Relaxed crystal structures

BaFe3Si3 (P63/m), relaxed in r2SCAN:
{"group": "P6_3/m", "cell": {"a": 8.96, "c": 4.125}, "sites": [["Ba", "2d", "2/3", "1/3", 0.25], ["Fe", "6h", 0.1877, 0.0416, 0.25], ["Si", "6h", 0.261, 0.3321, 0.25]]}

Fe4SiSb (P4/mmm), relaxed in r2SCAN:
{"group": "P4/mmm", "cell": {"a": 7.267, "c": 4.417}, "sites": [["Fe", "4j", 0.2014, 0.2014, 0], ["Fe", "4m", 0.2883, 0, 0.5], ["Si", "2g", 0, 0, 0.2514], ["Sb", "2f", 0, 0.5, 0]]}
